Relaxed structures: P-6m2 TaN(10-10) on P21/c ZrO2(11-1)

10 cells of TaN(10-10) on 2 of ZrO2(11-1), with [2-423] along [101]; the film is strained by +3.8% and +1.5% in the plane and −1.1% along its normal. The learned potential PET-MAD placed the film on the substrate, for up to three pairs of terminations. DFT then relaxed up to 6 Å on each side of the interface, with the rest of the substrate held and the rest of the film rigid, and the same atoms of each slab alone.

The interface (50 N, 96 O, 50 Ta and 48 Zr atoms), relaxed in r2SCAN+rVV10:
244
Lattice="6.7735 0 0 -0.2732 13.1328 0 0 0 44.8" pbc="T T F"
O 4.405 2.139 7.242
O 0.881 8.705 7.242
O 1.409 1.271 7.69
O 4.66 7.837 7.69
O 6.147 4.508 7.778
O 2.624 11.074 7.778
Zr 6.158 2.23 8.134
Zr 2.635 8.797 8.134
O 6.006 0.114 8.171
O 2.483 6.681 8.171
O 3.123 4.295 8.391
Zr 4.511 5.889 8.409
O 6.373 10.862 8.391
Zr 0.987 12.456 8.409
Zr 3.013 2.236 8.673
Zr 1.161 5.181 8.688
Zr 6.263 8.803 8.673
Zr 4.411 11.747 8.688
O 3.235 0.074 9.204
O 6.485 6.64 9.204
O 1.008 3.197 9.388
O 4.258 9.763 9.388
O 4.978 2.363 9.74
O 1.455 8.929 9.74
O 4.263 6.176 10.378
O 0.74 12.743 10.378
O 1.466 5.456 10.77
O 4.716 12.023 10.77
O 2.77 2.034 10.964
O 6.02 8.6 10.964
Zr 6.24 6.392 11.309
Zr 2.717 12.959 11.309
Zr 1.247 3.399 11.546
O 6.053 4.342 11.458
Zr 4.497 9.965 11.546
O 2.53 10.908 11.458
Zr 4.729 2.778 11.732
Zr 1.206 9.344 11.732
O 6.696 1.851 11.861
O 3.173 8.418 11.861
Zr 2.964 6.395 12.003
Zr 6.215 12.961 12.003
O 3.222 4.189 12.325
O 6.472 10.755 12.325
O 4.497 0.752 12.508
O 0.974 7.318 12.508
O 4.926 6.53 12.886
O 1.403 13.096 12.886
O 1.028 3.821 13.57
O 4.278 10.387 13.57
O 4.98 3.032 13.948
O 1.457 9.599 13.948
O 2.736 6.17 14.138
O 5.986 12.737 14.138
Zr 2.99 3.955 14.469
Zr 6.24 10.522 14.469
O 2.789 1.919 14.624
O 6.039 8.486 14.624
Zr 4.752 1.017 14.732
Zr 1.229 7.583 14.732
Zr 1.475 0.35 14.89
Zr 4.726 6.917 14.89
O -0.085 6.014 14.998
O 3.165 12.581 14.998
Zr 6.487 3.979 15.154
Zr 2.964 10.545 15.154
O -0.032 1.763 15.485
O 3.218 8.33 15.485
O 4.497 4.901 15.675
O 0.974 11.468 15.675
O 1.676 4.113 16.052
O 4.926 10.679 16.052
O 4.551 1.404 16.737
O 1.028 7.971 16.737
O 1.73 0.616 17.114
O 4.98 7.182 17.114
O 6.259 3.754 17.305
O 2.736 10.32 17.305
Zr 6.514 1.538 17.636
Zr 2.99 8.105 17.636
O 2.789 6.069 17.791
O 6.039 12.636 17.791
Zr 4.752 5.167 17.899
Zr 1.229 11.733 17.899
Zr 1.475 4.5 18.057
Zr 4.726 11.067 18.057
O 3.438 3.598 18.165
O -0.085 10.164 18.165
Zr 3.237 1.562 18.32
Zr 6.487 8.128 18.32
O -0.032 5.913 18.652
O 3.218 12.479 18.652
O 1.247 2.485 18.842
O 4.497 9.051 18.842
O 5.2 1.696 19.219
O 1.676 8.263 19.219
O 4.551 5.554 19.904
O 1.028 12.12 19.904
O 1.718 4.75 20.261
O 4.997 11.317 20.298
O 3.016 1.326 20.469
O 6.268 7.951 20.465
Zr 6.508 5.693 20.792
Zr 2.983 12.265 20.826
Zr 1.51 2.741 21.042
O 6.313 3.671 21.035
O 2.773 10.249 21.034
Zr 4.754 9.328 21.062
O 0.189 1.166 21.25
Zr 5.018 2.049 21.223
Zr 1.467 8.648 21.246
O 3.409 7.782 21.254
Zr 3.201 5.759 21.414
Zr 6.495 12.29 21.531
O 3.524 3.481 21.795
O 4.787 0.046 22.03
O 1.226 6.641 21.983
O -0.008 10.064 21.962
O 5.169 6.06 22.311
O 1.644 12.527 22.417
O 1.339 3.001 23.048
O 4.551 9.657 23.064
O 5.326 2.201 23.427
O 3.013 5.486 23.448
O 1.806 8.733 23.508
O 6.251 12.143 23.783
Zr 3.263 3.259 23.902
Zr 6.468 9.759 24.082
O 0.117 5.341 24.241
Zr 4.969 6.19 24.286
Zr 1.545 6.729 24.311
O 6.418 7.767 24.347
Zr 5.078 0.385 24.372
O 3.153 1.259 24.413
O 3.455 11.963 24.376
Zr 1.465 12.835 24.458
Zr 0.014 3.343 24.612
Zr 3.148 9.921 24.575
O 4.839 4.185 24.818
O 1.305 10.801 25.016
O 0.446 1.312 25.171
O 3.364 7.092 25.303
O 1.987 3.974 25.37
O 4.883 9.573 25.471
N 5.292 0.828 26.799
N 1.231 6.273 26.803
N 6.641 3.514 26.859
N 2.501 8.931 26.855
N 1.18 12.728 26.895
N 5.381 7.396 27.001
N 2.727 2.184 27.054
N 4.034 4.9 27.104
N -0.149 10.143 27.093
N 3.866 11.453 27.051
Ta 0.671 1.55 27.393
Ta 1.993 4.193 27.384
Ta 3.288 6.859 27.389
Ta 4.621 9.474 27.48
Ta 3.395 0.261 27.611
Ta 4.665 2.9 27.564
Ta 6.018 5.529 27.587
Ta 0.551 8.156 27.57
Ta 1.825 10.784 27.56
Ta 5.84 12.054 27.588
N 0.024 0.283 29.225
N 1.309 2.898 29.237
N 3.924 8.145 29.226
N 4.077 1.58 29.294
N 5.38 4.192 29.293
N 2.602 5.533 29.259
N -0.083 6.826 29.285
N 1.213 9.461 29.296
N 5.224 10.766 29.308
N 2.473 12.084 29.301
Ta 2.032 0.937 30.097
Ta 6.095 2.235 30.08
Ta 3.336 3.558 30.091
Ta 0.63 4.854 30.086
Ta 4.637 6.18 30.099
Ta 1.927 7.482 30.086
Ta 5.947 8.799 30.106
Ta 3.213 10.112 30.109
Ta 0.472 11.432 30.113
Ta 4.512 12.741 30.116
N 5.436 0.923 31.769
N 2.699 2.237 31.769
N -0.038 3.55 31.769
N 3.999 4.863 31.769
N 1.262 6.176 31.769
N 5.299 7.49 31.769
N 2.562 8.803 31.769
N -0.174 10.116 31.769
N 3.862 11.43 31.769
N 1.126 12.743 31.769
Ta 3.414 0.267 32.604
Ta 0.677 1.58 32.604
Ta 4.714 2.893 32.604
Ta 1.978 4.207 32.604
Ta 6.014 5.52 32.604
Ta 3.278 6.833 32.604
Ta 0.541 8.146 32.604
Ta 4.578 9.46 32.604
Ta 1.841 10.773 32.604
Ta 5.878 12.086 32.604
N 0.025 0.267 34.269
N 4.062 1.58 34.269
N 1.325 2.893 34.269
N 5.362 4.206 34.269
N 2.625 5.52 34.269
N -0.111 6.833 34.269
N 3.925 8.146 34.269
N 1.189 9.46 34.269
N 5.226 10.773 34.269
N 2.489 12.086 34.269
Ta 2.046 0.924 35.116
Ta 6.083 2.238 35.116
Ta 3.346 3.551 35.116
Ta 0.61 4.864 35.116
Ta 4.646 6.177 35.116
Ta 1.91 7.491 35.116
Ta 5.947 8.804 35.116
Ta 3.21 10.117 35.116
Ta 0.473 11.431 35.116
Ta 4.51 12.744 35.116
N 5.432 0.924 36.798
N 2.696 2.238 36.798
N -0.041 3.551 36.798
N 3.996 4.864 36.798
N 1.259 6.177 36.798
N 5.296 7.491 36.798
N 2.559 8.804 36.798
N -0.178 10.117 36.798
N 3.859 11.431 36.798
N 1.122 12.744 36.798
Ta 3.415 0.27 37.563
Ta 0.678 1.583 37.563
Ta 4.715 2.896 37.563
Ta 1.978 4.209 37.563
Ta 6.015 5.523 37.563
Ta 3.278 6.836 37.563
Ta 0.542 8.149 37.563
Ta 4.578 9.463 37.563
Ta 1.842 10.776 37.563
Ta 5.879 12.089 37.563

The strained slab of P-6m2 TaN(10-10) alone (50 N and 50 Ta atoms), relaxed in r2SCAN+rVV10:
100
Lattice="6.7735 0 0 -0.2732 13.1328 0 0 0 24" pbc="T T F"
N 5.448 0.935 6.721
N 2.711 2.249 6.721
N -0.025 3.562 6.721
N 4.011 4.875 6.721
N 1.275 6.189 6.721
N 5.311 7.502 6.721
N 2.575 8.815 6.721
N -0.162 10.128 6.721
N 3.875 11.442 6.721
N 1.138 12.755 6.721
Ta 3.43 0.279 7.29
Ta 0.693 1.592 7.29
Ta 4.73 2.906 7.29
Ta 1.993 4.219 7.29
Ta 6.03 5.532 7.29
Ta 3.293 6.845 7.29
Ta 0.556 8.159 7.29
Ta 4.593 9.472 7.29
Ta 1.857 10.785 7.29
Ta 5.893 12.099 7.29
N 0.043 0.279 9.034
N 4.08 1.592 9.034
N 1.343 2.905 9.034
N 5.38 4.219 9.034
N 2.643 5.532 9.034
N -0.094 6.845 9.034
N 3.943 8.158 9.034
N 1.206 9.472 9.034
N 5.243 10.785 9.034
N 2.506 12.098 9.034
Ta 2.061 0.935 9.857
Ta 6.098 2.249 9.857
Ta 3.361 3.562 9.857
Ta 0.625 4.875 9.857
Ta 4.662 6.188 9.857
Ta 1.925 7.502 9.857
Ta 5.962 8.815 9.857
Ta 3.225 10.128 9.857
Ta 0.488 11.442 9.857
Ta 4.525 12.755 9.857
N 5.449 0.935 11.529
N 2.712 2.248 11.529
N -0.024 3.562 11.529
N 4.012 4.875 11.529
N 1.276 6.188 11.529
N 5.312 7.502 11.529
N 2.576 8.815 11.529
N -0.161 10.128 11.529
N 3.876 11.441 11.529
N 1.139 12.755 11.529
Ta 3.428 0.279 12.363
Ta 0.691 1.592 12.363
Ta 4.728 2.905 12.363
Ta 1.991 4.219 12.363
Ta 6.028 5.532 12.363
Ta 3.291 6.845 12.363
Ta 0.554 8.158 12.363
Ta 4.591 9.472 12.363
Ta 1.854 10.785 12.363
Ta 5.891 12.098 12.363
N 0.039 0.279 14.028
N 4.075 1.592 14.028
N 1.339 2.905 14.028
N 5.375 4.218 14.028
N 2.639 5.532 14.028
N -0.098 6.845 14.028
N 3.939 8.158 14.028
N 1.202 9.471 14.028
N 5.239 10.785 14.028
N 2.502 12.098 14.028
Ta 2.06 0.936 14.875
Ta 6.096 2.25 14.875
Ta 3.36 3.563 14.875
Ta 0.623 4.876 14.875
Ta 4.66 6.189 14.875
Ta 1.923 7.503 14.875
Ta 5.96 8.816 14.875
Ta 3.223 10.129 14.875
Ta 0.486 11.442 14.875
Ta 4.523 12.756 14.875
N 5.446 0.936 16.558
N 2.709 2.25 16.558
N -0.028 3.563 16.558
N 4.009 4.876 16.558
N 1.272 6.189 16.558
N 5.309 7.503 16.558
N 2.573 8.816 16.558
N -0.164 10.129 16.558
N 3.873 11.443 16.558
N 1.136 12.756 16.558
Ta 3.428 0.281 17.323
Ta 0.692 1.595 17.323
Ta 4.728 2.908 17.323
Ta 1.992 4.221 17.323
Ta 6.029 5.535 17.323
Ta 3.292 6.848 17.323
Ta 0.555 8.161 17.323
Ta 4.592 9.474 17.323
Ta 1.855 10.788 17.323
Ta 5.892 12.101 17.323
